Relaxed structures from a DFT study of the gas-phase ligand exchange ScCl3 + SiH2I2 → ScCl2I + SiH2ClI

They can include metastable forms and fragments. Learned potentials proposed many of the starting structures.

The products' complex (3 Cl, 2 H, 2 I, 1 Sc and 1 Si atoms, singlet), relaxed in ωB97X-D3(BJ):
9
pbc="F F F"
Sc -0.78 0.513 -1.669
Cl 0.588 2.332 -1.605
Cl -1.258 0.178 0.83
Cl -2.87 0.763 -2.522
I 0.466 -1.795 -2.008
Si 0.67 -0.488 1.422
H 1.615 0.179 0.518
H 0.62 -1.954 1.365
I 0.95 0.273 3.671

The reactants' complex (3 Cl, 2 H, 2 I, 1 Sc and 1 Si atoms, singlet), relaxed in ωB97X-D3(BJ):
9
pbc="F F F"
Sc -1.084 1.585 -0.509
Cl 0.475 2.007 1.131
Cl -2.917 0.436 0.217
Cl -1.315 3.045 -2.245
I 1.433 -3.642 0.336
Si 0.988 -1.294 0.531
H 2.202 -0.573 0.935
H -0.21 -1.059 1.35
I 0.428 -0.504 -1.746
